Relaxed surfaces of Ra4ThO6 (R-3c)

Miller indices refer to the conventional cell with roughly a = 11.1 Å, c = 13.3 Å. A slab's termination, or an adsorbate's site, needn't be the most stable one. Unless it was free, the lattice is the bulk crystal's, which may come from another functional.

A (21-34) slab (60 O, 40 Ra and 10 Th atoms), relaxed in r2SCAN with the first 35 atoms held:
110
Lattice="7.7929 0 0 0.0139 24.6498 0 0 0 27.8848" pbc="T T F"
Ra 3.092 7.04 11.802
O 4.306 9.706 11.838
O 5.551 5.614 11.887
O 4.457 15.018 11.972
O 6.117 17.846 12.074
O 7.219 21.091 12.152
Ra 5.834 12.567 12.399
Ra 6.989 8.504 12.534
O 7.355 3.007 12.912
O 0.417 24.13 12.887
Ra 0.783 18.634 13.265
Ra 1.938 14.57 13.4
O 0.554 6.047 13.648
O 1.655 9.292 13.725
O 3.315 12.119 13.827
O 2.221 21.524 13.912
O 3.466 17.432 13.961
Ra 4.68 20.098 13.997
Ra 1.931 3.71 14.131
Th 3.883 9.872 14.131
Ra 5.834 16.035 14.131
Th 7.786 22.197 14.131
O 4.3 2.313 14.302
Ra 3.099 24.296 14.266
O 4.45 7.625 14.436
O 5.558 22.871 14.351
O 6.11 10.452 14.538
O 7.212 13.698 14.615
Ra 5.827 5.174 14.863
Ra 6.982 1.111 14.997
O 0.41 16.737 15.351
O 7.362 20.264 15.375
Ra 0.776 11.24 15.729
Ra 1.931 7.177 15.863
O 0.561 23.303 16.111
O 0.914 14.187 8.431
Ra 2.306 18.928 8.451
Ra 1.997 4.362 8.727
Ra 1.189 8.636 8.667
O 0.052 18.085 8.865
Th 3.837 0.064 9.125
Ra 5.733 6.015 9.144
O 2.155 11.063 9.058
Th 0.083 12.415 9.12
O 0.749 20.728 9.149
O 3.153 2.334 9.179
O 3.505 7.509 9.212
O 1.813 24.169 9.177
Ra 4.754 10.159 9.291
Ra 3.477 14.454 9.314
O 5.657 12.655 9.433
O 4.127 16.906 9.387
O 4.419 22.61 9.51
O 7.382 4.056 9.625
Ra 6.253 19.92 9.852
O 5.834 0.785 9.975
Ra 7.279 16.074 10.09
O 7.376 10.198 10.233
O 0.151 6.967 10.377
Ra 0.657 1.207 10.675
Ra 2.035 21.963 10.896
O 0.461 13.147 11.192
O 3.243 19.45 11.26
O 2.187 4.476 11.38
Ra 4.67 2.623 11.499
Ra 5.82 23.314 11.549
O 3.473 0.202 11.56
O 1.644 16.436 11.641
Th 3.816 17.329 11.568
Th 7.73 4.909 11.684
Ra 1.849 11.05 11.689
O 1.717 1.998 16.299
Ra 4.604 12.841 16.339
O 3.37 4.917 16.407
Ra 5.867 8.597 16.515
O 3.421 9.792 16.456
Th 4.005 2.505 16.637
Th 0.047 14.84 16.566
Ra 1.958 20.936 16.562
O 6.174 3.25 16.652
O 2.262 14.102 16.704
Ra 3.151 17.138 16.705
O 4.373 19.733 16.806
O 5.586 15.266 16.981
Ra 5.681 22.371 17.137
O 4.442 0.37 17.221
O 7.013 6.35 17.633
Ra 7.153 18.589 17.625
O 7.629 12.69 17.905
O 0.401 9.279 18.039
Ra 0.465 3.402 18.154
Ra 1.763 24.342 18.174
O 2.047 18.987 18.326
O 3.329 22.017 18.604
O 0.324 15.683 18.652
Ra 4.231 5.456 18.792
O 3.82 2.916 18.905
O 2.014 6.988 18.969
Ra 3.067 9.661 19.003
O 4.195 12.107 18.972
O 6.047 20.565 19.021
O 4.846 17.673 19.066
Th 4.01 19.83 19.094
O 7.563 1.207 19.158
Ra 1.991 13.716 19.233
Th 7.722 7.544 19.26
O 5.672 8.531 19.277
Ra 5.75 15.496 19.549
Ra 6.488 11.246 19.61
Ra 5.251 0.79 19.677

A (01-12) slab (24 O, 16 Ra and 4 Th atoms), relaxed in r2SCAN with the first 16 atoms held:
44
Lattice="7.7929 0 0 0 11.0257 0 0 0 26.9359" pbc="T T F"
Ra 0.776 7.451 11.532
Ra 4.673 9.088 11.532
O 0.554 1.874 11.991
O 4.45 3.639 11.991
O 3.459 6.686 12.691
O 7.355 9.852 12.691
Ra 1.931 0 13.468
Ra 5.827 1.637 13.468
Ra 1.931 3.876 13.468
Ra 5.827 5.513 13.468
O 0.403 6.686 14.245
O 4.3 9.852 14.245
O 3.308 1.874 14.945
O 7.205 3.639 14.945
Ra 3.085 7.451 15.404
Ra 6.982 9.088 15.404
Ra 2.467 5.161 7.692
Ra 6.167 7.159 8.345
O 4.325 4.074 8.827
O 0.685 1.431 9.03
O 3.732 6.968 8.959
O 6.975 8.964 9.691
Ra 3.255 1.698 9.973
Ra 7.109 3.373 10.069
O 1.679 4.979 10.09
Th 7.764 10.946 10.529
Th 3.911 5.437 10.708
O 6.124 6.14 10.698
O 5.622 0.731 10.844
O 2.202 10.246 11.002
O 5.556 6.292 15.934
O 2.136 4.782 16.092
Th 3.848 0.076 16.228
O 1.634 10.399 16.238
Th 7.787 5.592 16.407
O 6.079 0.534 16.846
Ra 0.649 2.14 16.867
Ra 4.504 3.815 16.962
O 0.783 7.575 17.245
O 7.073 4.082 17.906
O 4.026 9.571 17.977
O 3.433 1.439 18.109
Ra 1.591 9.379 18.591
Ra 5.291 0.352 19.244
